Relaxed surfaces of BaGeN2 (Pbca)

Miller indices refer to the conventional cell with roughly a = 5.6 Å, b = 11.2 Å, c = 16.7 Å. A slab's termination, or an adsorbate's site, needn't be the most stable one. Unless it was free, the lattice is the bulk crystal's, which may come from another functional.

A (121) slab (48 Ba, 48 Ge and 96 N atoms), relaxed in r2SCAN with the first 73 atoms held:
192
Lattice="15.6685 0 0 3.9026 16.9154 0 0 0 27.1136" pbc="T T F"
N 15.813 15.673 11.435
Ba 10.973 7.893 11.546
Ba 3.091 7.882 11.592
N 1.932 3.039 11.715
N 11.198 5.092 11.745
Ge 6.752 7.804 11.711
Ge 0.959 1.443 11.791
Ge 8.747 1.432 11.837
N 10.383 13.548 11.751
N 5.885 16.787 11.927
Ba 4.456 1.34 12.07
Ba 15.173 11.947 12.164
N 17.647 13.416 12.307
Ge 3.002 11.845 12.443
Ge 10.882 11.855 12.398
Ge 12.877 5.483 12.524
N 8.431 8.195 12.49
N 17.697 10.248 12.519
N 13.149 16.654 12.484
Ba 16.538 5.405 12.642
Ba 8.657 5.394 12.688
N 13.705 3.825 12.809
Ba 6.671 11.792 12.816
N 7.719 14.529 12.799
Ge 4.607 5.382 12.949
N 5.767 6.847 12.984
N 15.695 8.062 13.046
Ge 14.829 15.954 13.003
N 8.307 2.7 13.141
Ba 18.489 15.971 13.144
N 9.371 11.135 13.238
Ba 10.608 15.96 13.19
N 15.649 1.585 13.382
N 5.272 3.686 13.394
Ge 6.559 15.853 13.428
N 12.406 12.129 13.455
Ba 13.222 9.438 13.58
Ba 11.007 3.097 13.813
Ge 8.931 9.415 13.83
N 14.527 14.291 13.801
Ge 16.719 9.404 13.876
N 11.754 0.39 14.005
N 12.576 6.609 13.985
N 3.973 11.99 14.04
N 3.151 5.771 14.06
Ge 6.795 2.965 14.215
Ge 14.676 2.976 14.169
Ba 4.72 9.283 14.232
N 5.102 15.005 14.244
Ba 2.505 2.942 14.465
N 3.321 0.251 14.59
Ge 13.071 13.443 14.617
N 10.454 8.694 14.651
N 15.746 10.795 14.663
N 6.355 1.245 14.807
N 7.42 9.68 14.904
Ba 9.021 13.336 14.855
Ba 16.808 13.325 14.901
N 15.7 4.318 14.999
Ge 4.801 13.342 15.042
N 9.959 5.533 15.061
Ge 11.119 6.998 15.096
Ba 9.055 0.588 15.229
N 2.021 8.555 15.236
N 11.911 14.766 15.246
Ba 7.07 6.986 15.357
Ba 14.857 6.975 15.403
N 13.698 2.132 15.526
Ge 2.849 6.897 15.521
Ge 4.844 0.525 15.647
Ge 12.725 0.535 15.602
N 7.295 4.185 15.555
N 6.48 12.641 15.561
Ba 12.013 13.914 7.49
N 14.432 14.362 7.832
Ge 12.77 2.514 7.856
Ge 10.717 8.879 8.04
Ba 16.225 3 8.141
N 5.786 0.763 8.158
Ba 8.196 2.356 8.191
N 6.012 3.853 8.171
N 15.131 5.276 8.15
Ge 5.044 2.397 8.414
Ba 3.476 12.885 8.353
N 13.241 0.834 8.629
Ba 4.666 6.342 8.619
N 5.699 14.172 8.563
Ba 12.84 6.136 8.83
N 6.067 11.042 8.81
Ge 14.861 12.965 8.785
Ba 7.144 16.522 8.925
N 2.193 4.917 9.035
N 9.874 7.495 9.003
N 12.231 8.947 8.996
Ge 6.62 12.737 9.034
N 11.956 15.868 9.02
N 11.895 3.499 9.092
Ge 16.384 5.991 9.133
Ba 14.648 16.615 9.177
N 13.402 12.015 9.34
Ge 8.639 6.32 9.439
N 3.727 9.068 9.361
N 3.622 2.366 9.542
Ge 18.457 16.875 9.458
Ba 16.935 10.029 9.571
Ge 10.509 16.774 9.633
N 8.999 4.578 9.756
N 16.401 12.824 9.765
Ge 12.899 10.333 10.027
N 18.423 15.159 9.986
Ge 4.923 10.254 10.083
N 15.589 1.223 10.232
N 7.051 6.71 10.207
Ba 8.473 10.205 10.164
N 16.426 7.405 10.261
Ge 2.929 3.894 10.403
Ge 10.612 3.872 10.39
N 7.814 12.862 10.382
N 9.085 15.92 10.539
N 7.166 1.266 10.801
Ba 6.466 3.964 10.808
Ge 16.957 14.303 10.824
N 14.412 9.661 10.916
N 4.075 11.77 10.889
N 10.231 2.15 10.98
Ba 12.748 14.221 11.047
N 4.003 5.206 11.183
N 11.446 10.56 11.193
Ge 8.752 14.228 11.234
Ba 5.021 14.333 11.191
Ba 12.965 1.875 11.277
N 13.711 6.584 11.296
Ge 14.947 7.934 11.325
N 5.918 9.444 11.478
Ba 0.549 0.561 15.798
Ba 11.206 11.033 15.879
N 17.795 15.989 16.037
Ge 6.959 10.934 16.156
Ge 14.726 10.917 16.231
N 13.723 12.515 16.193
Ba 4.719 4.439 16.317
Ge 8.984 4.606 16.33
Ba 12.954 4.593 16.332
N 4.539 7.267 16.287
N 13.742 9.335 16.284
N 9.18 15.728 16.335
N 9.7 2.895 16.593
Ge 16.413 4.482 16.8
N 11.779 7.094 16.843
Ba 2.68 10.671 16.812
N 4.022 13.477 16.798
Ge 10.939 15.124 16.822
N 1.901 5.952 16.851
Ba 6.511 15.147 16.938
N 11.484 0.59 17.001
N 4.494 1.835 16.954
N 5.44 10.232 16.987
N 1.576 2.794 17.125
N 8.524 11.266 17.166
N 18.349 16.315 17.339
Ge 18.353 14.474 17.457
Ba 14.235 15.151 17.455
Ge 11.078 2.269 17.588
Ba 9.217 8.627 17.613
Ge 12.671 8.55 17.625
N 10.599 13.377 17.638
Ge 5.036 8.522 17.658
N 16.864 13.54 17.749
Ge 2.876 1.722 17.818
Ba 7.142 2.266 17.8
N 8.707 5.716 17.831
N 15 4.734 17.913
N 15.577 10.944 17.946
N 11.77 16.381 17.858
Ge 8.927 12.797 18.068
N 6.649 7.753 18.26
N 11.509 9.791 18.345
Ge 6.993 5.968 18.454
Ba 16.005 8.244 18.455
N 2.54 0.215 18.629
Ba 14.512 2.262 18.59
N 12.075 3.315 18.581
N 3.48 8.73 18.639
N 5.769 4.73 18.709
Ba 5.616 12.071 18.786
Ba 12.715 11.839 18.872
N 7.688 13.737 18.904
N 13.543 7.736 19.032
Ge 16.22 12.307 18.969
Ba 3.517 6.191 19.089
Ba 8.955 16.094 19.143
Ba 11.529 5.873 19.215

A (121) slab (48 Ba, 48 Ge and 96 N atoms), relaxed in r2SCAN with the first 68 atoms held:
192
Lattice="15.6685 0 0 3.9026 16.9154 0 0 0 27.1383" pbc="T T F"
N 17.651 15.88 11.474
Ba 0.554 0.433 11.617
Ba 11.27 11.04 11.711
Ge 6.98 10.948 11.944
N 13.744 12.509 11.854
N 4.529 7.288 12.036
Ge 14.768 10.937 11.99
N 9.247 15.747 12.03
Ge 8.975 4.576 12.07
N 13.794 9.341 12.066
Ba 4.754 4.487 12.235
Ba 12.636 4.498 12.189
N 3.816 13.622 12.346
N 9.803 2.918 12.356
Ba 2.769 10.885 12.362
Ge 16.373 4.475 12.496
N 1.865 5.94 12.531
Ge 10.926 15.047 12.55
N 11.793 7.155 12.593
N 4.404 1.793 12.687
Ba 6.705 15.053 12.737
Ba 14.587 15.064 12.691
N 5.469 10.228 12.784
N 11.747 0.677 12.929
N 1.37 2.779 12.941
N 8.503 11.222 13.002
Ge 18.324 14.946 12.975
Ba 9.319 8.531 13.127
N 10.625 13.384 13.347
Ba 7.104 2.19 13.36
Ge 5.029 8.508 13.377
Ge 12.816 8.497 13.422
N 8.673 5.702 13.532
N 14.917 4.864 13.606
N 15.739 11.083 13.587
N 11.754 16.399 13.552
Ge 10.774 2.069 13.716
Ge 2.893 2.058 13.762
Ba 16.486 8.376 13.778
N 16.868 14.098 13.791
Ba 14.271 2.035 14.012
N 18.989 16.259 14.136
N 6.552 7.787 14.198
N 11.843 9.888 14.209
Ge 9.168 12.536 14.163
N 2.453 0.338 14.354
Ba 5.119 12.428 14.402
Ba 12.906 12.417 14.448
N 11.797 3.41 14.545
N 3.517 8.773 14.451
N 6.057 4.626 14.608
Ge 7.217 6.091 14.642
Ge 16.567 12.434 14.589
N 13.787 7.648 14.782
N 8.008 13.859 14.792
Ba 9.055 16.596 14.776
Ba 3.167 6.079 14.904
Ba 10.954 6.068 14.95
N 9.796 1.225 15.072
N 3.393 3.278 15.102
Ge 14.615 5.99 15.068
N 18.246 11.734 15.108
Ge 12.725 16.544 15.148
Ge 4.844 16.533 15.194
N 13.748 14.972 15.284
Ba 16.222 16.441 15.428
Ba 7.368 10.133 15.521
N 9.842 11.602 15.665
Ba 15.365 12.063 7.856
Ba 7.032 0.479 7.959
Ge 11.141 11.488 8.002
N 13.377 16.727 7.987
Ba 10.759 2.172 8.206
N 17.549 13.316 8.227
Ba 16.422 5.785 8.393
N 17.822 10.181 8.373
Ba 6.598 12.651 8.37
N 7.882 14.856 8.414
Ba 8.467 5.356 8.478
Ge 12.341 5.114 8.587
Ge 2.783 11.851 8.646
N 8.122 2.734 8.706
N 9.356 11.45 8.75
Ba 18.566 16.113 8.713
N 13.321 3.649 8.892
N 6.077 6.717 8.851
N 15.596 8.091 8.903
Ge 14.539 15.876 8.974
Ge 4.819 5.521 9.131
N 15.78 1.632 9.236
Ba 13.364 9.068 9.175
N 9.525 8.259 9.301
Ge 8.588 9.97 9.31
N 12.06 12.276 9.321
N 5.058 3.75 9.42
Ba 4.516 8.996 9.544
N 14.552 14.145 9.51
Ge 6.77 15.714 9.46
N 3.108 5.966 9.684
Ge 16.701 9.356 9.656
N 11.672 0.218 9.844
N 12.683 6.492 9.84
N 4.184 11.885 9.793
Ge 6.738 3.034 9.91
N 5.133 14.935 9.863
Ba 2.449 2.797 9.957
Ge 14.684 2.888 9.977
Ba 9.568 13.849 10.086
N 10.412 8.506 10.156
N 15.73 10.839 10.359
Ge 13.053 13.454 10.383
N 3.195 0.204 10.544
N 6.366 1.273 10.526
N 7.356 9.73 10.54
N 15.675 4.372 10.722
N 9.861 5.623 10.789
Ge 4.844 13.316 10.828
Ba 16.723 13.414 10.805
Ge 11.211 6.826 10.878
Ba 8.975 0.739 10.985
N 12.033 14.85 11.031
N 17.647 8.584 11.09
Ba 7.077 7.046 11.238
N 7.293 4.225 11.292
Ge 2.822 6.94 11.3
Ba 14.888 6.931 11.34
N 6.561 12.676 11.259
Ge 4.878 0.54 11.364
Ge 12.745 0.535 11.377
N 13.791 2.062 11.436
N 9.799 8.504 15.702
Ge 5.099 3.626 15.838
Ba 8.702 3.635 15.798
N 16.297 6.341 15.846
Ge 3.043 10.026 15.774
Ge 10.845 10.031 15.761
Ba 0.845 3.519 15.9
N 5.263 14.806 15.879
N 5.943 1.982 16.049
N 15.459 12.632 16.107
Ba 14.615 9.826 16.153
Ge 12.379 3.74 16.26
N 13.729 4.943 16.349
Ba 10.77 14.067 16.333
Ge 6.98 14.165 16.31
N 7.915 6.193 16.417
N 0.566 0.835 16.598
N 17.224 9.292 16.613
N 4.727 10.362 16.595
Ge 14.44 14.027 16.755
N 11.762 16.643 16.78
N 13.178 2.06 16.983
Ba 17.925 13.632 17.053
Ge 16.852 7.532 17.229
Ge 8.906 7.678 17.161
Ba 5.472 7.769 17.181
N 10.907 4.074 17.298
N 11.918 10.348 17.294
N 6.691 12.546 17.275
N 7.64 15.596 17.346
Ge 6.889 1.21 17.483
N 4.814 4.6 17.455
Ba 3.406 1.57 17.595
N 12.94 13.336 17.629
N 2.864 6.816 17.719
Ge 5.054 11.767 17.679
Ge 15.002 0.596 17.829
N 14.065 2.307 17.838
N 15.433 15.205 17.817
N 7.81 8.933 17.902
Ba 10.226 1.498 17.964
Ge 3.103 5.045 18.008
N 7.994 2.475 18.236
N 10.269 6.917 18.246
Ge 12.953 11.606 18.164
N 1.844 3.849 18.288
N 15.468 7.831 18.433
Ba 8.927 11.368 18.425
N 18.137 16.031 18.389
Ge 9.041 15.63 18.493
Ge 11.249 5.451 18.551
Ba 7.168 4.781 18.746
Ba 15.123 5.21 18.661
N 3.942 12.626 18.725
N 5.768 0.385 18.766
Ba 5.226 14.83 18.768
Ba 12.831 8.394 18.933
N 9.944 14.166 18.911
Ge 16.352 15.993 19.136
Ba 16.558 10.087 19.179
N 14.116 10.754 19.152
Ba 12.128 15.418 19.282

A (031) slab (48 Ba, 48 Ge and 96 N atoms), relaxed in r2SCAN with the first 68 atoms held:
192
Lattice="5.5294 0 0 0 50.5993 0 0 0 26.5912" pbc="T T F"
Ba 1.855 25.401 11.441
Ba 1.416 35.873 11.51
Ba 4.114 38.086 11.472
Ba 3.674 48.558 11.541
N 4.874 45.902 11.848
Ba 1.416 10.672 11.947
Ba 4.62 23.34 11.904
N 3.723 0.726 12.049
N 1.786 4.995 11.992
N 2.416 8.107 12.008
N 0.656 19.824 12.022
Ge 1.074 46.595 12.033
N 0.978 13.451 12.095
Ge 4.18 33.941 12.074
N 3.723 42.896 12.065
N 5.181 7.103 12.234
Ge 4.18 8.684 12.264
Ge 1.691 21.355 12.299
Ge 4.456 19.277 12.487
Ge 1.415 31.948 12.522
N 2.416 33.529 12.552
Ge 1.415 6.691 12.712
N 3.743 27.181 12.692
N 0.958 39.906 12.737
N 0.958 48.336 12.722
N 3.421 20.808 12.764
Ba 4.18 29.96 12.839
N 5.181 32.525 12.778
N 4.551 35.637 12.795
Ge 3.838 44.636 12.753
Ba 1.855 17.292 12.882
N 2.109 45.33 12.939
Ba 0.91 42.674 13.246
Ba 1.349 2.546 13.315
Ba 4.18 4.759 13.276
Ba 4.62 15.231 13.346
N 3.421 12.574 13.652
Ba 3.674 40.612 13.709
Ge 1.691 13.268 13.838
N 0.978 22.267 13.797
N 0.348 25.379 13.813
Ba 1.349 27.944 13.752
N 2.109 37.096 13.827
Ge 4.114 0.614 13.879
N 4.571 9.569 13.87
N 4.571 17.998 13.854
N 1.786 30.723 13.9
N 3.113 24.375 14.039
Ge 4.114 25.956 14.069
Ge 1.074 38.628 14.104
Ge 3.838 36.549 14.292
Ge 1.349 49.22 14.327
N 0.348 0.202 14.357
N 1.806 6.579 14.542
N 1.806 15.009 14.527
Ge 1.349 23.963 14.517
N 4.551 44.453 14.497
N 3.743 2.31 14.6
Ge 4.456 11.309 14.558
N 4.874 38.08 14.569
Ba 4.114 47.233 14.644
N 3.113 49.797 14.583
N 0.656 12.003 14.744
Ba 0.91 34.564 14.687
Ba 1.855 9.347 15.05
Ba 1.416 19.818 15.12
Ba 4.114 22.031 15.081
Ba 3.674 32.503 15.151
Ba 1.175 2.64 7.958
Ba 3.921 14.615 8.023
Ba 1.255 26.974 8.348
Ba 4.602 39.673 8.383
N 4.049 17.077 8.529
N 0.997 29.807 8.507
N 4.764 11.66 8.58
Ge 1.637 37.372 8.621
N 3.897 8.369 8.686
N 1.73 20.968 8.699
Ba 4.096 30.373 8.692
N 2.319 24.38 8.776
N 0.752 35.698 8.844
Ge 4.022 50.153 8.759
Ge 0.959 12.043 8.857
N 2.271 49.751 8.928
N 0.896 4.99 8.952
N 1.202 13.847 9.037
N 5.124 23.001 8.991
Ge 4.096 24.438 8.994
N 5.012 48.642 9.032
N 4.581 1.197 9.108
Ba 4.304 20.488 9.056
N 3.451 36.97 9.097
N 3.976 43.271 9.073
Ge 3.876 10.095 9.228
Ge 4.529 35.543 9.199
Ge 1.246 48.297 9.194
Ba 1.068 8.123 9.292
Ba 1.537 18.255 9.267
Ge 1.446 22.687 9.255
Ba 4.222 45.762 9.292
N 2.097 10.773 9.385
Ba 1.53 32.971 9.413
Ba 1.438 43.494 9.606
Ba 3.803 5.913 9.776
N 3.123 28.305 9.888
N 4.821 25.769 10.02
N 4.256 33.97 10.1
N 0.952 38.368 10.114
N 1.715 46.826 10.107
Ge 1.53 29.394 10.23
N 0.331 41.367 10.204
N 2.063 2.534 10.341
Ge 4.229 16.752 10.329
N 3.158 40.428 10.494
Ge 4.129 42.056 10.462
Ge 1.034 4.151 10.559
Ge 3.789 2.091 10.719
Ge 1.404 14.727 10.73
N 3.168 15.288 10.937
N 0.382 16.246 10.942
Ge 4.363 27.378 10.913
Ge 1.384 40.028 10.909
N 4.531 10.022 11.015
Ba 3.996 12.745 11.035
N 2.027 30.99 11.041
N 3.69 18.372 11.054
N 1.794 22.762 11.097
Ba 0.89 0.275 11.164
N 4.95 3.396 11.183
N 0.458 28.215 11.165
N 0.579 3.908 15.408
Ba 4.64 7.03 15.427
N 5.071 29.69 15.426
N 3.502 26.914 15.55
N 3.735 35.142 15.494
N 1.84 39.532 15.537
N 5.148 41.658 15.649
Ba 1.533 45.159 15.556
N 0.998 47.882 15.576
Ge 4.145 17.876 15.682
Ge 1.166 30.526 15.678
N 2.361 42.616 15.654
Ge 1.74 5.213 15.872
Ge 4.125 43.177 15.861
Ge 4.496 3.154 16.032
Ge 1.4 15.848 16.129
N 2.371 17.476 16.097
N 3.467 4.77 16.25
Ge 1.301 41.152 16.262
N 5.199 16.537 16.387
Ge 3.999 28.511 16.361
N 3.814 11.078 16.485
N 4.578 19.536 16.477
N 1.273 23.934 16.491
N 0.709 32.135 16.571
N 2.407 29.599 16.703
Ba 1.726 1.392 16.815
Ba 4.092 14.41 16.985
Ba 4 24.933 17.178
N 3.433 47.131 17.206
Ba 1.308 12.142 17.3
Ge 4.083 35.218 17.337
Ba 3.992 39.649 17.324
Ba 4.462 49.781 17.299
Ge 4.283 9.607 17.397
Ge 1 22.361 17.393
Ge 1.653 47.809 17.363
N 0.949 6.107 17.483
N 1.553 14.633 17.518
N 2.078 20.934 17.494
Ba 1.225 37.416 17.535
N 4.633 2.315 17.639
N 0.517 9.262 17.559
Ge 1.433 33.466 17.597
N 0.406 34.904 17.6
N 4.328 44.057 17.554
N 3.258 8.153 17.663
N 4.777 22.206 17.747
Ge 4.57 45.862 17.734
Ge 1.507 7.751 17.832
N 3.21 33.524 17.815
Ba 1.434 27.531 17.899
N 3.8 36.936 17.892
N 1.633 49.535 17.905
Ge 3.892 20.532 17.97
N 0.765 46.244 18.011
N 4.532 28.097 18.084
N 1.48 40.827 18.062
Ba 0.927 18.231 18.208
Ba 4.274 30.93 18.243
Ba 4.354 4.665 18.634
Ba 1.608 43.29 18.568

A (031) slab (48 Ba, 48 Ge and 96 N atoms), relaxed in r2SCAN with the first 68 atoms held:
192
Lattice="5.5294 0 0 0 50.5993 0 0 0 26.5912" pbc="T T F"
Ba 1.855 25.401 11.441
Ba 1.416 35.873 11.51
Ba 4.114 38.086 11.472
Ba 3.674 48.558 11.541
N 4.874 45.902 11.848
Ba 1.416 10.672 11.947
Ba 4.62 23.34 11.904
N 3.723 0.726 12.049
N 1.786 4.995 11.992
N 2.416 8.107 12.008
N 0.656 19.824 12.022
Ge 1.074 46.595 12.033
N 0.978 13.451 12.095
Ge 4.18 33.941 12.074
N 3.723 42.896 12.065
N 5.181 7.103 12.234
Ge 4.18 8.684 12.264
Ge 1.691 21.355 12.299
Ge 4.456 19.277 12.487
Ge 1.415 31.948 12.522
N 2.416 33.529 12.552
Ge 1.415 6.691 12.712
N 3.743 27.181 12.692
N 0.958 39.906 12.737
N 0.958 48.336 12.722
N 3.421 20.808 12.764
Ba 4.18 29.96 12.839
N 5.181 32.525 12.778
N 4.551 35.637 12.795
Ge 3.838 44.636 12.753
Ba 1.855 17.292 12.882
N 2.109 45.33 12.939
Ba 0.91 42.674 13.246
Ba 1.349 2.546 13.315
Ba 4.18 4.759 13.276
Ba 4.62 15.231 13.346
N 3.421 12.574 13.652
Ba 3.674 40.612 13.709
Ge 1.691 13.268 13.838
N 0.978 22.267 13.797
N 0.348 25.379 13.813
Ba 1.349 27.944 13.752
N 2.109 37.096 13.827
Ge 4.114 0.614 13.879
N 4.571 9.569 13.87
N 4.571 17.998 13.854
N 1.786 30.723 13.9
N 3.113 24.375 14.039
Ge 4.114 25.956 14.069
Ge 1.074 38.628 14.104
Ge 3.838 36.549 14.292
Ge 1.349 49.22 14.327
N 0.348 0.202 14.357
N 1.806 6.579 14.542
N 1.806 15.009 14.527
Ge 1.349 23.963 14.517
N 4.551 44.453 14.497
N 3.743 2.31 14.6
Ge 4.456 11.309 14.558
N 4.874 38.08 14.569
Ba 4.114 47.233 14.644
N 3.113 49.797 14.583
N 0.656 12.003 14.744
Ba 0.91 34.564 14.687
Ba 1.855 9.347 15.05
Ba 1.416 19.818 15.12
Ba 4.114 22.031 15.081
Ba 3.674 32.503 15.151
Ba 1.174 2.639 7.958
Ba 3.921 14.601 8.025
Ba 1.255 26.977 8.342
Ba 4.591 39.653 8.38
N 4.05 17.066 8.525
N 0.997 29.809 8.507
N 4.764 11.658 8.58
Ge 1.637 37.371 8.616
N 3.892 8.368 8.687
N 1.744 20.98 8.696
Ba 4.096 30.374 8.7
N 2.323 24.39 8.773
N 0.753 35.692 8.835
Ge 4.021 50.151 8.757
Ge 0.959 12.041 8.855
N 2.27 49.75 8.929
N 0.9 4.993 8.953
N 1.204 13.844 9.035
N 5.129 23.01 8.991
Ge 4.1 24.445 8.994
N 5.011 48.641 9.035
N 4.58 1.196 9.109
N 3.449 36.966 9.098
N 3.974 43.263 9.064
Ge 3.874 10.096 9.23
Ba 1.548 18.236 9.235
Ba 4.318 20.491 9.154
Ge 1.453 22.697 9.242
Ge 4.532 35.542 9.196
Ge 1.245 48.294 9.192
Ba 1.063 8.122 9.282
Ba 4.209 45.755 9.302
N 2.094 10.77 9.383
Ba 1.531 32.977 9.412
Ba 1.421 43.461 9.544
Ba 3.799 5.912 9.781
N 3.117 28.301 9.887
N 4.825 25.775 10.021
N 4.26 33.972 10.104
N 0.949 38.36 10.113
N 1.714 46.825 10.108
Ge 1.528 29.395 10.231
N 0.319 41.358 10.203
N 2.062 2.534 10.342
Ge 4.232 16.75 10.327
N 3.147 40.427 10.485
Ge 4.12 42.053 10.46
Ge 1.034 4.151 10.559
Ge 3.789 2.09 10.719
Ge 1.407 14.724 10.727
N 3.174 15.281 10.93
N 0.389 16.247 10.931
Ge 4.362 27.38 10.913
Ge 1.376 40.022 10.908
N 4.533 10.019 11.013
Ba 3.999 12.741 11.041
N 2.029 30.991 11.041
N 3.681 18.364 11.059
N 1.802 22.756 11.088
Ba 0.889 0.272 11.163
N 4.948 3.4 11.18
N 0.451 28.227 11.168
N 0.581 3.905 15.411
Ba 4.64 7.033 15.428
N 5.079 29.678 15.423
N 3.727 35.149 15.503
N 1.848 39.54 15.532
N 3.501 26.913 15.55
Ba 1.53 45.163 15.551
N 0.997 47.885 15.579
Ge 4.153 17.882 15.684
Ge 1.167 30.525 15.678
N 5.141 41.657 15.66
N 2.356 42.623 15.661
Ge 1.74 5.214 15.873
Ge 4.122 43.18 15.864
Ge 4.496 3.154 16.032
Ge 1.41 15.851 16.131
N 2.382 17.477 16.106
N 3.468 4.771 16.249
Ge 1.298 41.154 16.264
N 5.21 16.546 16.388
Ge 4.001 28.509 16.361
N 3.816 11.079 16.483
N 4.581 19.544 16.478
N 1.269 23.932 16.488
N 0.704 32.13 16.571
N 2.413 29.604 16.704
Ba 1.73 1.392 16.811
Ba 4.108 14.443 17.048
Ba 3.999 24.927 17.18
N 3.435 47.135 17.208
Ba 1.32 12.149 17.29
Ge 4.076 35.207 17.349
Ba 4.466 49.782 17.309
Ge 4.285 9.61 17.399
Ge 0.997 22.362 17.395
Ba 1.211 37.413 17.437
Ba 3.981 39.668 17.356
Ge 1.655 47.808 17.362
N 0.949 6.109 17.482
N 1.556 14.641 17.527
N 2.081 20.939 17.493
N 4.629 2.312 17.638
N 0.519 9.263 17.556
Ge 1.429 33.459 17.597
N 0.401 34.894 17.6
N 4.325 44.06 17.557
N 3.26 8.154 17.663
Ge 4.571 45.863 17.736
Ge 1.509 7.753 17.834
N 4.776 22.212 17.757
N 3.207 33.514 17.819
Ba 1.434 27.53 17.892
N 3.786 36.924 17.896
N 1.637 49.536 17.904
Ge 3.893 20.533 17.976
N 0.766 46.246 18.011
N 4.532 28.095 18.085
N 1.479 40.838 18.066
Ba 0.939 18.251 18.211
Ba 4.275 30.928 18.249
Ba 4.356 4.666 18.633
Ba 1.609 43.303 18.566
